Relaxed structures from a DFT study of interstitial H near the interface of amorphous SiO2 on amorphous InGaZnO4

They can include metastable forms and reference structures, such as a clean host or a free molecule. Learned potentials proposed many of the starting structures, and made any amorphous part.

A periodic cell (Ga20HIn20O150Si35Zn20, charge +1), relaxed in r2SCAN:
246
Lattice="11 0 0 0 11 0 0 0 26.3236" pbc="T T T"
O 4.822 10.321 0.005
Si 9.371 10.055 0.132
Zn 0.422 5.93 0.178
O 7.677 9.934 0.205
O 6.795 1.865 0.392
O 9.818 0.528 0.469
O 4.715 3.689 0.526
O 1.554 7.517 0.482
Zn 8.902 2.134 0.628
Ga 6.338 0.137 0.739
O 2.16 2.59 0.744
O 9.559 6.131 0.786
O 2.189 10.501 0.81
In 5.423 5.787 0.864
O 6.62 7.468 1.128
O 10.038 9.008 1.22
In 8.598 7.553 1.847
Zn 3.344 3.684 1.938
O 0.764 4.854 2.035
Ga 0.908 8.637 1.966
In 1.866 1.014 2.187
O 8.956 3.252 2.2
H 0.434 5.728 2.353
O 6.069 10.767 2.496
O 4.351 5.366 2.638
Zn 4.638 9.356 2.736
O 2.699 8.429 2.838
Ga 10.588 3.621 2.891
O 10.991 7.33 3.14
O 0.73 10.208 3.145
O 5.948 2.828 3.161
O 0.385 2.024 3.261
O 3.521 10.908 3.33
O 3.098 2.501 3.448
Zn 7.813 2.461 3.503
O 8.159 8.518 3.643
Zn 3.648 6.947 3.712
Ga 5.592 4.515 3.807
O 7.051 5.619 3.945
Zn 7.413 10.268 3.871
In 5.039 1.165 4.036
O 8.555 0.808 4.242
Ga 2.254 9.838 4.154
O 5.13 8.173 4.263
Zn 0.663 5.909 4.468
O 10.335 4.479 4.563
In 10.645 0.622 4.66
In 9.94 8.213 4.765
Zn 6.841 7.396 4.892
O 2.475 6.114 4.974
Ga 2.576 2.218 5.208
O 6.165 10.842 5.288
O 1.745 0.575 5.383
O 4.789 4.568 5.459
In 8.356 4.924 5.48
O 7.285 3.108 5.555
O 2.679 9.026 5.715
O 10.587 9.838 5.763
O 4.278 1.883 5.926
O 8.643 6.959 5.858
Zn 5.028 9.282 5.992
O 0.242 7.032 6.119
O 10.108 1.822 6.341
O 1.875 3.58 6.278
Ga 3.205 4.98 6.338
In 7.936 1.216 6.379
Zn 10.876 3.593 6.468
Ga 1.958 7.566 6.586
Ga 5.643 3.475 6.744
O 6.239 7.918 6.952
O 9.475 4.776 7.315
In 2.002 10.501 7.259
O 3.064 6.399 7.484
Ga 10.017 6.628 7.522
O 8.186 10.482 7.476
O 6.149 1.807 7.622
O 6.64 4.893 7.617
Zn 10.052 9.815 7.647
O 4.252 10.129 7.594
Ga 4.519 0.945 7.697
O 4.02 3.9 7.911
Ga 7.524 8.821 7.918
O 2.748 1.274 8.176
O 1.591 8.623 8.187
O 9.231 8.116 8.295
Zn 10.343 1.623 8.413
Zn 5.674 6.6 8.388
O 8.495 2.22 8.471
Ga 2.402 3.034 8.471
O 0.329 10.982 8.478
Ga 7.953 4.019 8.647
O 0.55 3.251 8.724
O 0.389 6.146 8.765
Ga 6.818 1.463 9.431
In 2.293 6.963 9.441
O 4.358 7.627 9.514
O 6.852 9.088 9.624
O 5.024 0.715 9.697
Ga 10.779 4.679 9.666
In 4.768 9.605 9.785
O 6.617 3.298 9.932
Zn 4.837 4.102 9.885
O 8.947 4.921 9.933
Zn 0.928 9.666 10.018
O 3.121 3.032 10.254
O 6.277 6.087 10.418
O 3.485 5.549 10.597
O 2.842 10.123 10.755
O 7.663 0.693 10.864
In 8.362 9.633 10.947
O 10.307 10.354 10.862
In 3.142 1.128 11.01
O 1.379 8.011 11.095
Ga 7.924 5.85 11.233
O 0.536 4.979 11.324
Ga 4.784 6.73 11.334
O 9.759 2.525 11.413
Zn 2.358 4.265 11.549
O 8.951 7.312 11.671
In 7.73 2.639 11.848
Ga 10.571 0.911 11.851
O 1.269 1.622 11.973
O 4.771 8.51 12.039
O 5.69 2.508 12.349
In 0.138 6.917 12.363
Zn 10.556 3.848 12.61
O 7.603 4.638 12.586
In 2.701 8.938 12.748
O 7.586 9.486 12.873
O 3.593 1.11 13.081
O 4.575 5.727 13.08
O 9.917 0.068 13.424
O 2.192 6.871 13.39
Si 5.102 1.539 13.548
O 2.458 4.175 13.472
Ga 5.758 9.2 13.538
O 10.223 5.51 13.639
Zn 8.511 7.892 13.574
O 5.926 0.139 13.66
O 10.408 8.403 13.699
O 1.366 10.181 13.748
Zn 7.904 0.2 13.818
In 5.958 4.226 13.912
Si 3.122 5.631 13.903
In 1.892 2.044 14.009
O 8.209 2.112 14.025
O 10.848 2.7 14.138
Si 10.835 9.9 14.149
O 6.621 7.735 14.392
O 4.074 9.213 14.507
O 5.099 2.539 14.791
Si 9.463 2.567 14.983
Si 9.757 5.472 15.19
O 8.648 6.665 15.404
O 9.091 4.046 15.543
O 3.437 5.651 15.488
O 6.366 5.29 15.556
Si 6.992 6.731 15.627
O 10.38 10.041 15.715
O 2.086 2.03 15.988
O 0.043 5.719 16.119
Si 4.046 9.692 16.077
O 9.726 1.565 16.219
O 5.38 10.586 16.264
O 7.897 10.782 16.418
O 2.736 10.525 16.489
Si 9.504 0.023 16.649
Si 3.595 5.117 17.017
O 6.644 7.419 17.043
Si 2.46 1.002 17.144
O 4.394 3.738 17.075
O 4.207 8.46 17.094
Si 6.515 0.183 17.222
O 6.312 1.779 17.384
O 2.091 4.956 17.619
Si 0.585 5.541 17.619
Si 4.963 2.517 17.936
Si 5.252 7.505 17.874
O 3.787 1.407 18.004
O 4.452 6.113 17.973
O 1.262 0.912 18.228
O 9.895 10.783 18.188
O 0.59 7.029 18.266
O 10.585 4.586 18.472
O 6.495 10.519 18.7
Si 10.904 0.724 19.051
O 10.081 2.101 19.273
O 5.727 8.078 19.324
O 5.363 3.067 19.419
O 2.62 8.168 19.581
Si 10.33 3.616 19.737
Si 1.187 7.417 19.701
Si 5.897 9.605 19.885
O 4.385 9.997 20.343
O 3.096 3.954 20.382
O 0.235 0.053 20.476
O 1.413 6.062 20.545
O 0.188 8.412 20.496
Si 4.675 3.826 20.649
O 0.621 3.576 20.696
O 9.088 4.151 20.662
O 5.199 5.349 20.852
Si 3.347 8.873 20.854
Si 1.791 4.592 21.06
O 6.786 9.757 21.222
Si 0.612 9.745 21.329
O 4.048 7.69 21.737
O 2.192 9.634 21.693
O 4.914 3.001 22.025
Si 5.011 6.428 22.037
Si 8.793 3.948 22.235
O 6.506 6.955 22.314
O 7.499 3.03 22.466
O 1.977 4.727 22.658
O 10.842 9.804 22.731
Si 6.772 10.342 22.749
O 6.079 0.804 22.812
Si 6.088 2.4 22.947
O 8.924 8.013 22.87
O 10.1 3.329 22.959
O 8.519 5.379 23.038
O 8.34 10.576 23.138
Si 7.833 6.878 23.185
O 4.404 5.626 23.347
Si 9.456 9.453 23.433
O 6.08 9.339 23.791
Si 2.943 5.113 23.874
O 5.807 2.833 24.491
Si 10.575 3.405 24.506
O 2.34 6.407 24.687
O 0.787 2.38 24.798
O 2.985 3.784 24.819
O 7.494 6.909 24.783
O 10.878 4.955 24.946
O 9.742 9.393 25.021
O 3.06 1.004 25.145
O 2.869 9.143 25.07
Si 2.283 2.435 25.44
O 9.197 3.15 25.356
In 8.68 5.247 25.501
In 6.178 8.47 25.608
Si 2.771 7.628 25.677
Si 3.214 10.537 25.887
Si 6.022 3.161 26.049
O 4.306 7.283 26.165
O 6.904 4.529 26.273

A periodic cell (Ga20HIn20O150Si35Zn20, net moment 1 μB), relaxed in r2SCAN:
246
Lattice="11 0 0 0 11 0 0 0 26.3236" pbc="T T T"
O 6.852 4.546 0.042
O 4.74 10.301 0.034
Si 9.38 10.095 0.104
O 7.684 9.887 0.244
O 9.787 0.582 0.399
O 6.738 1.852 0.37
O 1.547 7.5 0.443
Zn 8.824 2.143 0.63
O 4.627 3.678 0.552
Zn 0.483 5.796 0.599
Ga 6.306 0.115 0.731
O 2.14 2.522 0.761
O 2.074 10.418 0.786
In 5.278 5.761 0.873
O 9.55 6.226 1.149
O 6.382 7.549 1.142
O 10.071 9.068 1.189
In 8.35 7.825 1.721
Ga 1.073 8.867 1.758
Zn 2.949 3.887 2.031
In 1.916 1.02 2.231
O 9.003 3.284 2.167
O 1.02 4.751 2.222
H 10.526 6.897 2.458
O 6.093 10.754 2.49
O 4.26 5.372 2.667
Zn 4.681 9.334 2.69
O 2.753 8.457 2.781
Ga 10.658 3.596 2.866
O 0.104 7.395 3.084
O 0.774 10.22 3.128
O 5.99 2.824 3.15
O 0.384 1.976 3.273
O 3.541 10.919 3.285
O 3.102 2.531 3.469
Zn 7.853 2.485 3.489
O 8.178 8.555 3.648
Zn 3.681 6.989 3.73
Ga 5.545 4.495 3.772
O 6.997 5.613 3.926
Zn 7.418 10.294 3.913
In 5.047 1.186 4.018
Zn 0.839 5.765 4.113
Ga 2.29 9.834 4.144
O 8.57 0.831 4.239
O 5.152 8.201 4.265
O 10.359 4.474 4.528
In 10.652 0.592 4.668
In 9.94 8.156 4.768
Zn 6.827 7.374 4.892
O 2.49 6.131 4.965
Ga 2.578 2.209 5.218
O 6.16 10.87 5.297
O 1.771 0.549 5.379
O 4.777 4.541 5.448
In 8.385 4.915 5.388
O 7.295 3.114 5.574
O 2.694 8.993 5.691
O 10.632 9.79 5.733
O 8.605 6.943 5.837
O 4.279 1.87 5.928
O 0.225 6.956 6.04
Zn 5.038 9.29 5.988
O 10.13 1.815 6.338
O 1.874 3.57 6.29
Ga 3.206 4.968 6.333
In 7.943 1.22 6.381
Zn 10.87 3.609 6.398
Ga 1.926 7.516 6.512
Ga 5.658 3.478 6.733
O 6.229 7.916 6.949
In 2.017 10.471 7.247
O 9.452 4.755 7.287
O 8.219 10.456 7.433
O 3.062 6.398 7.461
Ga 10.033 6.595 7.482
O 6.151 1.805 7.63
O 6.608 4.893 7.647
Zn 10.081 9.778 7.615
O 4.252 10.128 7.592
Ga 4.518 0.949 7.683
O 4.016 3.89 7.908
Ga 7.543 8.802 7.885
O 1.564 8.591 8.141
O 2.75 1.258 8.192
O 9.244 8.084 8.268
Zn 10.362 1.616 8.382
Zn 5.662 6.594 8.366
O 8.5 2.206 8.47
Ga 2.397 3.025 8.462
O 0.337 10.961 8.462
Ga 7.97 4.019 8.608
O 0.552 3.227 8.748
O 0.392 6.117 8.742
Ga 6.825 1.464 9.432
In 2.291 6.959 9.403
O 4.357 7.627 9.505
O 6.863 9.093 9.591
O 5.035 0.709 9.705
Ga 10.781 4.663 9.66
Zn 4.845 4.107 9.846
In 4.777 9.604 9.759
O 6.63 3.299 9.932
O 8.948 4.904 9.927
Zn 0.933 9.656 9.987
O 3.132 3.033 10.251
O 6.279 6.096 10.422
O 3.484 5.555 10.585
O 2.844 10.116 10.745
O 10.318 10.346 10.849
O 7.676 0.699 10.877
In 8.375 9.627 10.9
In 3.153 1.123 10.983
O 1.379 8.006 11.074
Ga 7.927 5.851 11.211
O 0.539 4.978 11.319
Ga 4.779 6.733 11.319
O 9.774 2.532 11.414
Zn 2.366 4.269 11.534
O 8.965 7.305 11.654
Ga 10.58 0.91 11.82
In 7.742 2.676 11.816
O 1.279 1.61 11.965
O 4.766 8.506 12.043
In 0.135 6.914 12.339
O 5.711 2.516 12.355
Zn 10.576 3.845 12.613
O 7.61 4.658 12.588
In 2.697 8.939 12.723
O 7.576 9.476 12.821
O 3.607 1.114 13.065
O 4.571 5.731 13.081
O 9.928 0.069 13.399
O 2.187 6.876 13.384
Si 5.112 1.542 13.542
O 2.454 4.179 13.465
Zn 8.509 7.897 13.545
Ga 5.758 9.204 13.527
O 10.233 5.508 13.639
O 5.934 0.139 13.657
Zn 7.912 0.22 13.676
O 10.403 8.4 13.68
O 1.369 10.169 13.755
In 5.957 4.229 13.896
Si 3.116 5.636 13.895
In 1.903 2.041 13.988
O 8.216 2.11 14.002
O 10.858 2.694 14.145
Si 10.831 9.895 14.131
O 6.643 7.76 14.399
O 4.079 9.223 14.513
O 5.104 2.539 14.789
Si 9.463 2.554 14.971
Si 9.756 5.46 15.183
O 8.653 6.655 15.41
O 9.087 4.034 15.533
O 6.355 5.306 15.541
O 3.417 5.665 15.487
Si 7 6.738 15.623
O 10.356 10.029 15.692
O 2.122 2.046 15.967
O 0.04 5.695 16.122
Si 4.053 9.707 16.078
O 9.714 1.551 16.211
O 5.377 10.611 16.275
O 2.744 10.541 16.504
O 7.893 10.763 16.488
Si 9.498 0.008 16.645
Si 3.592 5.13 17.011
O 6.648 7.418 17.044
Si 2.478 1.03 17.135
O 4.403 3.757 17.059
O 4.215 8.479 17.105
Si 6.507 0.197 17.245
O 6.321 1.798 17.395
O 2.094 4.952 17.628
Si 0.578 5.51 17.621
Si 4.974 2.547 17.934
Si 5.256 7.513 17.874
O 3.795 1.44 18.012
O 4.449 6.125 17.971
O 1.27 0.966 18.209
O 9.942 10.754 18.17
O 0.561 6.992 18.284
O 10.587 4.54 18.467
O 6.443 10.551 18.732
Si 10.923 0.717 19.031
O 10.054 2.063 19.274
O 5.732 8.084 19.326
O 5.378 3.125 19.405
O 2.596 8.084 19.62
Si 10.349 3.57 19.738
Si 1.14 7.375 19.727
Si 5.857 9.611 19.899
O 4.332 9.961 20.343
O 0.29 0.045 20.446
O 3.158 4.09 20.402
O 0.152 8.407 20.486
O 0.691 3.482 20.628
O 1.299 6.027 20.598
Si 4.734 3.891 20.654
O 9.152 4.125 20.7
O 5.329 5.389 20.892
Si 3.324 8.819 20.875
Si 1.778 4.565 21.062
O 6.729 9.775 21.246
Si 0.6 9.733 21.316
O 2.167 9.574 21.715
O 4.053 7.663 21.765
O 4.964 3.037 22.01
Si 5.018 6.412 22.106
Si 8.833 3.988 22.279
O 7.552 3.044 22.512
O 6.445 6.979 22.57
O 1.907 4.625 22.665
O 10.804 9.835 22.696
O 6.074 0.857 22.829
Si 6.742 10.387 22.763
O 8.88 8.047 22.89
Si 6.116 2.454 22.975
O 10.158 3.453 23.039
O 8.535 5.426 23.002
O 8.315 10.61 23.131
O 4.335 5.546 23.325
Si 7.864 6.87 23.297
Si 9.43 9.486 23.42
O 6.031 9.426 23.828
Si 2.874 5.06 23.863
O 5.793 2.902 24.503
Si 10.534 3.467 24.616
O 2.248 6.392 24.576
O 2.923 3.753 24.836
O 0.712 2.392 24.866
O 7.623 6.922 24.919
O 2.814 9.117 25.022
O 9.75 9.441 24.996
O 2.963 0.954 25.149
O 10.854 4.961 25.247
O 9.104 3.201 25.37
Si 2.224 2.406 25.467
Si 2.699 7.578 25.584
In 6.06 8.434 25.564
In 8.711 5.278 25.834
Si 3.144 10.488 25.87
O 4.242 7.205 26.013
Si 5.952 3.183 26.089

A periodic cell (Ga20HIn20O150Si35Zn20, charge -1), relaxed in r2SCAN:
246
Lattice="11 0 0 0 11 0 0 0 26.3236" pbc="T T T"
O 6.504 4.466 0.139
Si 9.312 10 0.122
O 7.622 9.931 0.208
O 9.879 0.45 0.361
O 6.996 1.803 0.36
Zn 9.013 2.064 0.494
O 1.458 7.602 0.484
H 3.442 5.102 0.565
Zn 0.343 5.854 0.606
Ga 6.277 0.174 0.719
O 1.904 2.601 0.729
O 4.572 2.693 0.665
In 5.076 5.906 0.864
O 2.243 10.537 0.855
O 9.401 6.037 1.085
O 6.503 7.455 1.133
O 9.926 8.985 1.251
Zn 3.197 3.819 1.753
In 8.447 7.583 1.95
Ga 0.873 8.712 1.955
O 9.169 3.195 2.068
In 1.956 1.077 2.199
O 0.998 4.836 2.193
O 6.035 10.778 2.479
Zn 4.599 9.392 2.737
O 4.449 5.437 2.814
Ga 10.749 3.642 2.854
O 2.733 8.458 2.857
O 0.746 10.275 3.122
O 6.116 2.89 3.227
O 0.004 7.494 3.156
Zn 7.946 2.452 3.291
O 0.532 2.073 3.413
O 3.194 2.582 3.395
O 3.526 10.952 3.397
O 8.139 8.568 3.745
Ga 5.691 4.566 3.848
Zn 3.713 6.996 3.782
Zn 0.871 5.91 3.885
Zn 7.402 10.324 3.862
In 5.048 1.273 3.976
O 7.14 5.697 3.973
O 8.579 0.862 4.193
Ga 2.243 9.856 4.156
O 5.16 8.264 4.313
O 10.389 4.525 4.528
In 10.655 0.636 4.66
In 9.971 8.178 4.817
O 2.443 6.171 4.981
Zn 6.845 7.425 4.971
Ga 2.546 2.239 5.112
O 6.199 10.969 5.281
O 1.742 0.589 5.409
In 8.479 4.956 5.419
O 4.837 4.635 5.502
O 7.305 3.229 5.691
O 2.625 9.038 5.726
O 10.543 9.872 5.769
O 4.239 1.907 5.889
O 8.633 6.984 5.952
Zn 5.064 9.375 5.968
O 0.209 7.037 6.157
In 7.906 1.275 6.331
O 10.095 1.884 6.317
O 1.898 3.575 6.272
Zn 10.902 3.665 6.341
Ga 3.197 4.992 6.298
Ga 1.923 7.53 6.525
Ga 5.692 3.573 6.788
O 6.231 7.975 6.967
In 1.996 10.512 7.253
O 9.486 4.793 7.353
O 3.025 6.389 7.479
Ga 10.007 6.673 7.544
O 8.155 10.553 7.491
Ga 4.502 1.008 7.608
O 6.128 1.858 7.634
Zn 10.029 9.881 7.642
O 4.271 10.179 7.562
O 6.604 4.966 7.759
O 4.023 3.912 7.92
Ga 7.534 8.866 7.903
O 2.761 1.272 8.226
O 1.615 8.65 8.216
Zn 10.357 1.685 8.34
O 9.232 8.182 8.347
Ga 2.41 3.046 8.448
Zn 5.695 6.645 8.412
O 0.324 0.027 8.47
O 8.494 2.239 8.483
Ga 7.99 4.046 8.631
O 0.576 3.273 8.744
O 0.357 6.208 8.834
Ga 6.83 1.468 9.416
In 2.303 6.975 9.421
O 4.37 7.645 9.515
O 6.84 9.094 9.611
O 5.045 0.722 9.715
Ga 10.791 4.694 9.663
In 4.759 9.635 9.717
Zn 4.854 4.116 9.843
O 6.633 3.301 9.955
O 8.96 4.894 9.981
Zn 0.945 9.646 9.97
O 3.138 3.051 10.255
O 6.297 6.124 10.477
O 3.497 5.572 10.602
O 2.854 10.125 10.75
O 7.689 0.694 10.865
In 8.38 9.617 10.889
O 10.333 10.313 10.858
In 3.17 1.134 10.965
O 1.405 8.011 11.117
O 0.554 4.969 11.334
Ga 7.939 5.847 11.255
Ga 4.786 6.742 11.346
O 9.784 2.511 11.427
Zn 2.383 4.273 11.545
O 8.984 7.301 11.681
Ga 10.591 0.888 11.811
In 7.75 2.67 11.806
O 1.288 1.591 11.967
O 4.759 8.498 12.07
O 5.726 2.505 12.377
In 0.151 6.903 12.353
Zn 10.597 3.825 12.613
O 7.621 4.641 12.616
In 2.699 8.941 12.73
O 7.58 9.468 12.817
O 3.614 1.104 13.062
O 4.575 5.714 13.103
O 9.936 0.058 13.401
O 2.193 6.861 13.414
O 2.461 4.159 13.478
Ga 5.762 9.197 13.535
Si 5.115 1.529 13.553
O 10.243 5.492 13.643
Zn 8.524 7.906 13.56
O 5.94 0.126 13.671
Zn 7.919 0.213 13.663
O 10.421 8.392 13.705
O 1.378 10.174 13.78
In 5.962 4.209 13.908
Si 3.12 5.616 13.913
In 1.906 2.006 13.995
O 8.223 2.098 14.006
Si 10.839 9.893 14.146
O 10.867 2.684 14.154
O 6.658 7.766 14.422
O 4.08 9.216 14.52
O 5.097 2.522 14.803
Si 9.467 2.544 14.973
Si 9.765 5.446 15.185
O 8.665 6.642 15.415
O 9.088 4.023 15.534
O 6.36 5.298 15.545
O 3.422 5.633 15.505
Si 7.012 6.726 15.633
O 10.352 10.031 15.705
O 2.084 1.984 15.985
O 0.05 5.673 16.124
Si 4.054 9.684 16.086
O 9.713 1.549 16.22
O 5.362 10.611 16.284
O 2.734 10.49 16.527
O 7.881 10.77 16.477
Si 9.486 0.009 16.652
Si 3.592 5.105 17.03
O 4.392 3.726 17.092
O 6.667 7.388 17.065
O 4.24 8.446 17.094
Si 2.456 0.976 17.157
Si 6.499 0.185 17.253
O 6.303 1.782 17.435
O 2.092 4.938 17.645
Si 0.579 5.505 17.629
Si 5.268 7.486 17.884
O 3.773 1.401 18.024
Si 4.946 2.514 17.975
O 4.454 6.102 17.981
O 9.906 10.752 18.182
O 1.265 0.887 18.25
O 0.561 6.998 18.265
O 10.58 4.548 18.477
O 6.455 10.51 18.724
Si 10.899 0.693 19.059
O 10.078 2.07 19.267
O 5.727 8.058 19.336
O 5.317 3.073 19.458
O 2.582 8.149 19.572
Si 10.317 3.582 19.749
Si 1.154 7.39 19.703
Si 5.874 9.584 19.906
O 4.355 9.962 20.349
O 0.197 0.023 20.491
O 3.085 3.958 20.498
O 1.377 6.037 20.544
O 0.149 8.386 20.485
O 9.059 4.096 20.646
O 0.611 3.548 20.702
Si 4.671 3.828 20.719
O 5.207 5.352 20.893
Si 3.305 8.846 20.854
Si 1.748 4.585 21.124
O 6.77 9.743 21.229
Si 0.569 9.708 21.341
O 3.977 7.656 21.734
O 2.151 9.614 21.684
O 4.953 3.003 22.077
Si 4.956 6.418 22.087
Si 8.757 3.965 22.235
O 6.403 7.005 22.425
O 7.542 2.945 22.488
O 1.87 4.766 22.718
O 10.805 9.732 22.741
O 6.064 0.782 22.809
Si 6.77 10.33 22.761
O 8.38 5.385 22.924
O 8.838 7.982 22.889
Si 6.115 2.374 23.006
O 10.115 3.532 22.987
O 8.343 10.566 23.127
Si 7.763 6.841 23.244
O 4.323 5.6 23.36
Si 9.411 9.4 23.447
O 6.094 9.328 23.799
Si 2.855 5.156 23.932
O 5.843 2.781 24.544
Si 10.499 3.607 24.563
O 2.296 6.499 24.667
O 0.673 2.518 24.776
O 2.929 3.816 24.856
O 7.454 6.828 24.851
O 2.698 9.259 25.019
O 9.672 9.296 25.027
O 2.881 1.04 25.086
O 10.772 5.079 25.194
O 9.059 3.255 25.308
Si 2.16 2.477 25.451
In 6.121 8.496 25.631
Si 2.644 7.747 25.655
In 8.427 5.199 25.847
Si 3.155 10.611 25.849
O 4.211 7.545 26.121
Si 5.896 2.947 26.167
O 4.788 10.419 26.21

A periodic cell (Ga20HIn20O150Si35Zn20, net moment 1 μB), relaxed in r2SCAN:
246
Lattice="11 0 0 0 11 0 0 0 26.3236" pbc="T T T"
O 6.867 4.589 0.087
Si 9.37 10.1 0.077
O 7.683 10.034 0.165
O 9.892 0.57 0.305
O 6.875 1.885 0.389
O 4.689 3.492 0.399
O 1.56 7.515 0.537
Zn 8.978 2.141 0.621
Zn 0.441 5.849 0.609
Ga 6.326 0.178 0.756
O 2.133 2.607 0.769
O 2.167 10.508 0.844
O 9.551 6.064 1.034
In 5.495 5.937 1.068
O 6.723 7.591 1.16
O 10.04 9.093 1.187
In 8.702 7.635 1.975
Ga 0.905 8.741 1.958
In 1.891 1.047 2.236
O 8.995 3.247 2.179
Zn 2.75 3.991 2.23
O 0.95 4.806 2.259
O 6.049 10.802 2.502
O 4.234 5.345 2.632
Zn 4.613 9.395 2.749
Ga 10.604 3.648 2.919
O 2.663 8.479 2.866
O 5.951 2.843 3.126
O 10.884 7.526 3.13
O 0.726 10.293 3.157
O 0.39 2.044 3.314
O 3.506 10.949 3.362
Zn 7.813 2.493 3.483
O 3.08 2.558 3.502
O 8.131 8.576 3.738
Ga 5.512 4.496 3.797
Zn 3.612 6.997 3.753
O 6.957 5.64 3.915
Zn 7.376 10.312 3.907
In 5.025 1.218 4.046
Zn 0.682 5.961 4.028
Ga 2.227 9.879 4.191
O 8.535 0.846 4.254
O 5.095 8.201 4.263
O 10.287 4.54 4.554
In 10.622 0.635 4.681
O 2.385 6.12 4.929
Zn 6.794 7.413 4.901
In 9.908 8.229 4.87
Ga 2.543 2.225 5.246
O 6.119 10.879 5.307
O 1.736 0.577 5.42
In 8.318 4.949 5.436
O 4.726 4.582 5.457
O 7.23 3.138 5.564
O 2.647 9.02 5.731
O 10.618 9.867 5.817
O 8.559 6.966 5.899
O 4.252 1.91 5.952
Zn 4.984 9.305 5.997
O 0.173 6.995 6.109
O 10.089 1.868 6.341
O 1.835 3.58 6.32
Ga 3.127 5.002 6.303
In 7.907 1.252 6.389
Zn 10.832 3.666 6.374
Ga 1.865 7.556 6.548
Ga 5.591 3.5 6.753
O 6.182 7.941 6.955
O 9.417 4.776 7.322
In 1.968 10.5 7.282
O 3.001 6.415 7.453
Ga 9.977 6.623 7.531
O 8.161 10.49 7.458
O 6.119 1.827 7.643
O 6.583 4.908 7.647
O 4.215 10.145 7.609
Ga 4.492 0.962 7.705
Zn 10.025 9.84 7.686
O 3.985 3.927 7.923
Ga 7.496 8.826 7.894
O 2.726 1.283 8.212
O 1.538 8.624 8.194
O 9.198 8.127 8.309
Zn 10.342 1.669 8.38
Zn 5.638 6.602 8.371
O 0.304 0.01 8.508
O 8.47 2.224 8.475
Ga 2.373 3.053 8.473
Ga 7.939 4.033 8.624
O 0.535 3.255 8.777
O 0.345 6.156 8.789
Ga 6.803 1.473 9.438
In 2.265 6.965 9.42
O 4.332 7.628 9.506
O 6.823 9.099 9.606
O 5.012 0.718 9.717
Ga 10.753 4.681 9.682
In 4.742 9.609 9.765
O 6.604 3.309 9.944
Zn 4.819 4.115 9.861
O 8.92 4.905 9.953
Zn 0.91 9.657 10.011
O 3.113 3.044 10.266
O 6.259 6.101 10.432
O 3.456 5.565 10.6
O 2.824 10.123 10.759
O 7.658 0.703 10.877
In 8.345 9.628 10.906
O 10.294 10.33 10.881
In 3.128 1.132 10.988
O 1.369 8.009 11.103
Ga 7.903 5.856 11.233
O 0.518 4.982 11.341
Ga 4.759 6.738 11.325
O 9.754 2.528 11.43
Zn 2.344 4.273 11.549
O 8.945 7.309 11.671
Ga 10.558 0.905 11.834
In 7.723 2.676 11.825
O 1.256 1.609 11.977
O 4.75 8.509 12.048
O 5.695 2.518 12.366
In 0.121 6.916 12.358
Zn 10.556 3.843 12.626
O 7.592 4.657 12.604
In 2.682 8.94 12.736
O 7.562 9.486 12.835
O 3.589 1.115 13.071
O 4.559 5.73 13.085
O 9.913 0.074 13.425
O 2.174 6.876 13.404
Si 5.093 1.543 13.55
O 2.443 4.178 13.48
Ga 5.747 9.204 13.531
Zn 8.499 7.908 13.556
O 5.917 0.141 13.669
Zn 7.897 0.224 13.709
O 10.216 5.509 13.651
O 10.392 8.404 13.702
O 1.358 10.175 13.766
In 5.941 4.229 13.909
Si 3.107 5.636 13.903
In 1.885 2.037 13.999
O 8.202 2.119 14.024
Si 10.823 9.9 14.149
O 10.845 2.7 14.16
O 6.635 7.757 14.403
O 4.069 9.214 14.519
O 5.083 2.538 14.797
Si 9.452 2.561 14.989
Si 9.753 5.467 15.198
O 8.65 6.661 15.427
O 3.427 5.664 15.492
O 9.087 4.041 15.558
O 6.351 5.306 15.552
Si 6.997 6.738 15.629
O 10.366 10.038 15.715
O 2.091 2.027 15.981
O 0.047 5.71 16.124
Si 4.044 9.694 16.083
O 9.706 1.559 16.23
O 5.369 10.597 16.28
O 2.733 10.523 16.509
O 7.889 10.763 16.47
Si 9.492 0.014 16.656
Si 3.605 5.126 17.012
O 6.649 7.424 17.049
Si 2.461 1.009 17.142
O 4.402 3.746 17.063
O 4.209 8.465 17.109
Si 6.505 0.186 17.239
O 6.313 1.786 17.394
O 2.108 4.957 17.631
Si 0.594 5.516 17.618
Si 4.962 2.528 17.931
Si 5.258 7.509 17.878
O 3.783 1.424 18.008
O 4.463 6.114 17.977
O 1.264 0.932 18.23
O 9.912 10.764 18.188
O 0.568 6.987 18.301
O 10.618 4.528 18.455
O 6.459 10.537 18.724
Si 10.912 0.709 19.051
O 10.072 2.072 19.297
O 5.731 8.077 19.332
O 5.356 3.095 19.41
O 2.601 8.113 19.605
Si 10.367 3.585 19.737
Si 1.16 7.38 19.735
Si 5.874 9.605 19.897
O 4.353 9.97 20.345
O 0.26 0.035 20.47
O 3.136 4.016 20.47
O 0.168 8.398 20.506
O 1.359 6.04 20.614
O 0.674 3.516 20.678
Si 4.721 3.857 20.663
O 9.158 4.177 20.659
O 5.279 5.37 20.862
Si 3.331 8.836 20.865
Si 1.782 4.574 21.115
O 6.753 9.769 21.237
Si 0.608 9.728 21.333
O 2.182 9.599 21.707
O 4.031 7.659 21.752
O 5.003 3.018 22.02
Si 5.012 6.416 22.065
Si 8.845 3.989 22.231
O 7.611 2.975 22.404
O 6.465 6.986 22.421
O 1.916 4.682 22.727
O 10.839 9.805 22.73
O 6.098 0.824 22.848
O 8.904 8.019 22.834
Si 6.774 10.353 22.764
Si 6.188 2.419 22.926
O 10.17 3.475 22.999
O 8.488 5.397 22.991
O 8.35 10.587 23.108
Si 7.84 6.878 23.215
O 4.37 5.563 23.323
Si 9.445 9.447 23.413
O 6.092 9.36 23.815
Si 2.913 5.117 23.902
O 5.967 2.936 24.456
Si 10.55 3.515 24.574
O 2.378 6.413 24.717
O 0.719 2.424 24.82
O 7.565 6.919 24.825
O 2.978 3.768 24.88
O 9.707 9.357 24.996
O 2.964 0.991 25.146
O 2.857 9.134 25.113
O 10.9 4.998 25.172
O 9.125 3.233 25.343
Si 2.187 2.401 25.482
In 6.214 8.508 25.638
In 8.699 5.326 25.686
Si 2.772 7.621 25.741
Si 3.186 10.537 25.914
Si 6.15 3.173 26.032
H 4.038 3.689 26.001
O 4.327 7.305 26.219
O 4.803 10.392 26.321
